Relaxed structures: amorphous Al40.5Si33.5Mg26 oxide

A learned potential made each cell by melting and quenching, and set its density. DFT then relaxed only the atoms.

A cell of the glass (Al12Mg8O48Si11), relaxed in r2SCAN:
79
Lattice="10.0102 0 0 0 10.0102 0 0 0 10.0102" pbc="T T T"
O 7.74 5.002 0.028
O 5.88 2.539 0.234
O 0.369 5.294 0.162
O 2.189 1.003 0.617
O 9.281 9.67 0.638
Si 9.029 5.169 1.095
O 4.348 8.181 1.129
Mg 1.215 9.342 1.08
O 6.767 0.521 1.471
O 2.757 3.531 1.56
O 4.742 5.44 1.767
Al 5.807 1.938 1.895
O 8.939 6.552 1.954
Al 8.314 0.183 2.101
Al 2.731 1.772 2.115
O 9.064 3.968 2.147
Al 5.056 7.099 2.249
Si 3.456 4.729 2.429
O 2.256 5.87 2.531
O 4.338 1.494 2.594
O 6.639 7.523 2.671
O 1.634 8.582 2.839
O 6.519 3.093 3.017
Si 8.172 7.424 3.085
O 8.934 1.422 3.183
O 8.832 8.894 3.171
Al 8.272 3.038 3.406
Si 2.316 7.25 3.404
O 1.853 1.547 3.615
O 3.987 7.312 3.708
O 3.934 4.097 3.859
Mg 0.447 0.221 3.985
Al 5.727 3.831 4.457
O 8.255 6.785 4.597
Mg 3.086 2.549 4.814
O 5.851 5.597 4.892
O 1.758 6.882 4.885
O 7.762 3.651 5.047
Al 4.475 7.033 5.44
Si 7.031 6.501 5.606
O 5.074 2.658 5.687
O 0.6 9.297 5.762
O 1.892 3.531 6.087
O 6.058 7.733 6.058
O 3.556 8.463 6.089
Mg 1.877 5.442 6.242
Al 1.849 8.12 6.224
O 0.077 1.679 6.495
O 3.85 5.798 6.646
Al 8.013 4.053 6.727
O 7.593 5.791 6.96
Si 0.394 0.213 7.091
Si 0.805 2.986 7.149
Si 5.406 2.204 7.232
Mg 5.031 9.066 7.245
O 9.644 4.08 7.323
O 1.279 6.949 7.385
O 6.01 0.732 7.485
O 6.693 3.26 7.736
O 1.82 0.113 7.823
O 9.166 9.807 8.02
O 4.031 2.303 8.088
Si 4.041 5.894 8.269
O 1.468 2.622 8.593
O 4.302 7.501 8.551
O 5.425 5.305 8.848
Mg 7.378 6.618 8.825
Al 2.767 1.228 8.879
O 2.667 5.456 9.003
Al 1.035 6.687 9.11
O 9.342 7.416 9.183
O 7.12 8.652 9.216
O 4.081 9.866 9.162
Si 8.725 8.907 9.292
Al 6.377 3.963 9.448
Mg 6.065 0.438 9.577
Si 3.637 8.404 9.754
O 2.036 8.044 9.866
Mg 1.791 3.981 9.952

A cell of the glass (Al14Mg8O49Si10), relaxed in r2SCAN:
81
Lattice="10.0503 0 0 0 10.0503 0 0 0 10.0503" pbc="T T T"
O 7.549 6.923 0.146
O 2.381 8.228 0.147
O 4.81 7.07 0.175
O 3.94 0.112 0.442
Mg 1.216 2.081 0.447
Mg 3.016 6.343 0.45
Si 6.215 7.831 0.398
O 3.273 2.541 0.778
Al 7.582 2.349 0.874
O 9.198 1.603 0.976
Mg 8.6 5.474 0.963
Al 9.673 9.973 1.123
O 1.385 0.249 1.339
Si 2.749 9.367 1.271
O 1.716 4.16 1.809
O 6.359 8.417 1.919
Si 3.235 3.421 2.116
O 4.46 4.471 2.141
O 6.785 2.733 2.328
O 8.911 9.01 2.302
O 7.301 5.353 2.618
O 3.238 8.763 2.684
O 9.674 5.667 2.789
Al 6.039 4.148 2.881
Si 7.517 8.722 3.016
Si 1.138 5.076 3.065
O 2.11 6.335 3.052
O 3.099 2.588 3.454
Si 8.317 5.931 3.758
Al 3.244 7.424 3.799
O 7.755 7.427 4.014
O 7.093 9.933 3.983
O 1.058 4.078 4.335
O 4.495 6.338 4.336
O 6.044 4.234 4.728
Al 2.507 2.855 5.076
O 8.543 5.231 5.209
O 9.993 7.857 5.338
Si 6.407 0.165 5.429
Si 4.789 5.169 5.386
O 2.564 8.034 5.419
O 5.045 9.357 5.515
O 6.264 1.732 5.726
O 2.952 1.214 5.773
O 8.992 2.737 5.802
Al 7.245 3.146 5.766
O 3.601 4.119 5.785
Al 0.081 4.2 5.912
Al 3.422 9.588 5.982
Si 1.206 7.311 6.139
O 1.151 5.683 6.345
Al 8.957 8.755 6.449
O 1.33 2.829 6.509
O 7.443 9.67 6.584
O 5.264 5.717 6.834
Mg 7.248 5.995 6.856
O 0.039 10.02 6.892
Al 10.006 1.702 7.099
O 7.207 4.033 7.378
O 8.42 7.411 7.541
Al 2.696 1.527 7.555
O 1.189 7.588 7.749
O 3.13 9.717 7.73
Mg 3.886 4.375 7.825
O 9.716 4.404 7.852
O 8.624 1.974 8.254
O 4.013 2.396 8.333
Al 0.958 5.765 8.326
Si 8.394 3.58 8.406
Mg 7.32 0.376 8.569
O 1.271 1.429 8.629
Mg 1.173 9.392 8.564
O 2.538 5.272 8.921
Mg 4.16 8.7 9.091
Al 8.912 7.529 9.227
O 6.193 8.95 9.261
O 9.4 9.182 9.59
O 9.994 6.238 9.735
Al 4.552 1.69 9.905
O 6.325 1.654 9.855
O 8.09 3.87 9.982

A cell of the glass (Al12Mg8O48Si11), relaxed in r2SCAN:
79
Lattice="10.0102 0 0 0 10.0102 0 0 0 10.0102" pbc="T T T"
O 5.877 2.31 0.12
O 9.282 9.342 0.296
O 3.119 1.736 0.841
Al 2.769 3.527 0.943
Al 4.035 6.33 1.025
O 8.081 1.275 1.071
O 4.217 4.573 1.126
O 5.702 9.915 1.226
Si 6.492 1.356 1.28
Mg 6.105 4.041 1.402
O 2.605 9.213 1.518
O 5.452 7.248 1.571
O 0.701 1.059 1.68
Al 1.369 7.989 1.704
Si 2.279 0.739 1.863
O 2.483 6.581 2.029
Si 5.999 8.618 2.241
Al 9.071 0.133 2.258
O 6.107 2.162 2.632
O 2.188 3.682 2.601
O 0.021 5.667 2.594
O 7.834 4.034 2.681
O 0.029 8.588 2.734
O 7.562 8.806 2.7
Al 1.663 5.295 2.967
O 2.921 0.882 3.416
Si 8.756 5.143 3.431
O 8.61 1.156 3.655
Al 7.529 2.497 3.692
O 5.142 8.684 3.658
O 7.847 6.42 3.829
Al 8.766 7.987 4.047
Mg 2.683 2.705 4.166
Al 3.724 9.518 4.269
O 2.603 8.26 4.736
O 9.381 4.43 4.784
O 1.92 5.186 4.77
O 4.943 5.333 4.766
Mg 6.109 7.019 4.841
O 6.779 3.252 5.106
O 0.08 7.674 5.196
O 1.229 2.726 5.513
O 4.24 2.807 5.451
Si 5.457 4.019 5.57
Si 0.762 4.312 5.606
Mg 3.299 6.487 5.596
O 7.603 8.2 5.577
Si 1.333 8.405 5.839
O 4.354 0.156 5.862
O 1.135 9.94 6.253
O 4.857 7.35 6.53
Si 4.224 1.64 6.636
Al 1.224 1.528 6.873
O 0.777 4.717 7.135
O 2.032 7.506 7.052
O 5.495 4.372 7.157
Si 7.736 8.075 7.182
Al 4.954 8.981 7.207
O 2.867 1.756 7.473
O 5.4 1.615 7.708
O 7.405 6.488 7.702
O 6.583 8.988 7.839
O 9.201 8.343 7.877
Mg 5.318 6.084 8.127
O 0.222 2.045 8.229
Mg 6.409 3.191 8.449
O 3.767 9.25 8.499
Al 0.403 3.818 8.578
Al 2.672 7.845 8.669
O 8.671 4.22 8.777
Si 7.918 5.623 9.046
O 3.783 6.653 9.316
Mg 4.316 0.956 9.403
Si 9.576 8.057 9.439
O 6.5 5.107 9.65
O 1.184 7.778 9.772
Mg 9.696 1.216 9.923
O 1.535 3.964 9.85
O 8.797 6.691 9.892

A cell of the glass (Al12Mg8O46Si10), relaxed in r2SCAN:
76
Lattice="9.8606 0 0 0 9.8606 0 0 0 9.8606" pbc="T T T"
O 5.464 7.322 0.001
Si 7.653 3.714 0.095
O 5.183 0.539 0.21
O 7.345 2.113 0.228
O 2.389 0.215 0.587
O 3.3 2.735 0.56
Si 2.653 4.187 0.712
O 1.948 7.363 0.711
Al 5.421 5.697 0.781
Al 5.754 8.858 1.025
Mg 8.361 0.536 1.146
Al 3.853 1.244 1.12
O 3.837 5.208 1.109
Mg 0.459 6.2 1.106
O 8.279 4.267 1.481
Si 2.569 8.576 1.478
O 1.317 4.407 1.603
O 4.137 8.641 1.797
O 9.626 1.499 2.2
O 7.045 9.235 2.402
Mg 9.83 3.368 2.505
O 6.149 5.759 2.537
O 4.058 1.301 2.823
Al 7.942 5.421 2.82
O 9.31 6.488 2.792
O 1.622 8.963 2.761
Al 0.639 0.507 3.289
O 3.371 4.773 3.799
Al 4.816 5.833 3.82
Mg 0.568 7.654 3.847
O 8.486 4.165 4.024
Si 7.588 9.204 3.99
O 9.252 9.317 4.002
Si 3.34 1.336 4.226
O 1.74 1.52 4.165
O 4.411 7.417 4.357
O 7.373 7.76 4.726
O 7.008 0.567 4.881
O 3.672 0.025 5.189
O 4.009 2.484 5.177
Si 3.75 4.088 5.202
O 1.931 7.915 5.3
O 5.164 4.934 5.405
Si 3.52 8.241 5.364
Si 8.461 4.016 5.642
O 7.064 3.314 6.196
Al 6.856 1.523 6.314
O 9.652 3.144 6.288
O 8.518 5.533 6.285
Al 7.792 7.186 6.305
O 2.753 4.268 6.461
O 4.077 8.245 6.964
Mg 1.125 8.138 7.057
Mg 3.775 0.4 7.203
Mg 6.001 4.834 7.23
O 6.478 6.792 7.345
O 8.986 8.082 7.261
O 5.539 1.155 7.462
O 1.453 6.308 7.495
O 8.014 1.242 7.663
Si 2.625 5.244 7.756
Al 9.334 2.41 7.861
O 1.975 9.698 7.899
O 4.172 5.696 8.023
Mg 9.575 5.557 8.085
Al 5 7.238 8.109
O 8.71 3.862 8.719
Al 6.579 0.933 8.919
O 0.746 1.888 8.907
Al 8.658 8.243 9.024
O 2.052 4.491 9.055
Si 1.24 0.41 9.226
O 6.33 4.586 9.555
O 9.002 6.648 9.582
O 7.259 9.22 9.605
O 9.813 9.413 9.73

A cell of the glass (Al12Mg8O46Si10), relaxed in r2SCAN:
76
Lattice="9.8606 0 0 0 9.8606 0 0 0 9.8606" pbc="T T T"
Mg 5.503 2.819 0.191
O 5.023 6.64 0.36
Si 6.392 5.754 0.716
O 7.624 6.722 0.68
O 3.777 2.455 0.864
Al 3.239 6.541 0.891
Mg 3.533 0.539 1.095
Al 2.502 3.482 1.366
O 8.147 0.182 1.45
O 5.285 9.817 1.785
O 6.548 2.287 1.882
O 2.925 5.072 1.859
Si 6.653 0.62 2.106
O 6.217 4.972 2.216
O 8.645 3.842 2.335
O 3.093 7.466 2.337
Si 7.118 3.624 2.674
O 2.509 0.533 2.766
O 1.496 2.937 2.821
Al 8.815 9.559 3.142
Al 0.157 3.977 3.394
Al 2.541 6.141 3.402
O 8.97 7.93 3.402
O 0.054 0.886 3.64
Si 1.539 1.456 3.621
O 0.781 5.6 3.608
Mg 3.274 8.849 3.604
O 7.121 0.239 3.672
O 6.782 3.405 4.269
O 3.911 5.451 4.315
Mg 5.88 5.886 4.314
Al 9.325 6.626 4.412
O 7.889 5.571 4.707
O 2.285 7.511 4.723
O 4.434 9.57 4.889
O 9.426 3.484 4.963
Al 6.121 9.452 5.048
O 2.049 1.752 5.132
Si 7.97 4.034 5.313
O 6.36 7.716 5.336
Al 3.722 5.153 6.016
O 0.013 6.984 6.011
Si 1.579 7.234 6.164
O 3.652 3.456 6.415
O 5.387 5.62 6.406
O 6.406 0.555 6.494
Si 2.56 2.215 6.599
Mg 3.626 9.244 6.635
O 2.25 5.803 6.728
Mg 5.295 2.289 6.779
O 7.43 3.766 6.791
Si 6.02 7.065 6.821
O 1.922 8.474 7.119
O 3.585 1.181 7.26
O 1.296 2.604 7.547
O 4.78 7.883 7.512
O 7.23 7.05 7.83
Si 6.852 0.586 8.091
O 8.419 0.423 8.201
Al 7.997 4.084 8.449
O 6.194 2.029 8.489
Mg 1.268 5.156 8.49
O 9.184 5.399 8.549
Al 8.519 6.952 9.028
Mg 1.699 8.351 9.043
Si 0.624 2.404 9.06
O 8.941 2.794 9.092
O 6.238 9.383 9.129
Al 4.943 8.274 9.258
O 2.172 6.505 9.44
O 9.633 8.227 9.467
O 6.554 4.475 9.561
Al 9.122 0.006 9.714
O 0.799 0.927 9.731
O 3.424 8.909 9.743
O 1.431 3.596 9.843

A cell of the glass (Al12Mg8O46Si10), relaxed in r2SCAN:
76
Lattice="9.8606 0 0 0 9.8606 0 0 0 9.8606" pbc="T T T"
Al 5.119 2.114 0.109
O 1.931 2.607 0.208
O 3.94 0.839 0.606
Mg 7.436 9.368 0.671
O 7.181 4.848 0.904
O 9.68 5.85 0.879
O 2.341 5.125 1.14
Si 1.336 6.406 1.085
O 9.118 3.203 1.357
Al 5.576 4.481 1.373
Si 8.635 4.771 1.588
O 4.277 8.024 1.735
O 5.401 2.794 1.811
Al 3.872 9.669 2.05
Mg 1.017 2.595 2.062
O 6.9 7.697 2.104
O 7.716 0.859 2.405
O 4.913 5.641 2.5
O 2.189 9.69 2.536
O 1.487 7.03 2.624
Si 5.406 7.268 2.588
Al 6.19 1.686 2.898
O 9.53 8.9 2.893
O 5.089 0.383 3.149
O 8.649 5.246 3.139
Mg 8.38 7.211 3.229
Si 1.287 8.573 3.244
Mg 2.923 5.171 3.469
Si 8.785 0.412 3.553
O 1.757 3.583 3.575
O 0.131 1.476 3.786
O 5.343 7.564 4.187
O 6.531 2.626 4.26
O 1.386 8.44 4.819
O 7.892 9.733 4.808
Al 1.075 2.631 4.895
Mg 5.524 9.401 4.93
Mg 8.842 5.114 5.133
O 8.753 7.171 5.198
O 3.487 5.597 5.449
O 6.837 4.884 5.59
Si 6.401 3.329 5.66
Mg 5.447 6.326 5.655
O 9.538 3.347 5.78
O 0.877 5.674 5.931
O 4.507 0.706 5.966
Al 0.587 7.476 6.046
O 2.349 2.32 6.051
Al 8.062 8.537 6.122
O 4.865 3.326 6.319
Si 3.84 1.976 6.547
Si 2.364 5.722 6.608
O 6.372 8.377 6.558
O 7.251 2.516 6.762
O 9.489 1.072 6.975
Si 8.857 2.54 7.037
O 2.157 7.289 7.121
O 9.454 8.408 7.256
O 5.417 6.343 7.667
Mg 4.803 4.591 7.871
O 2.739 4.824 7.957
Si 5.746 7.906 8.077
O 3.867 2.013 8.235
Al 0.003 9.834 8.258
O 4.303 8.557 8.424
O 9.021 3.136 8.516
Al 2.64 8.201 8.546
O 1.778 9.787 8.562
O 6.872 8.26 9.113
Al 2.678 1.224 9.289
Al 2.72 4.118 9.618
O 4.574 3.984 9.74
O 9.122 0.496 9.76
O 6.751 1.621 9.755
O 1.765 7.443 9.838
Al 8.435 2.164 9.853
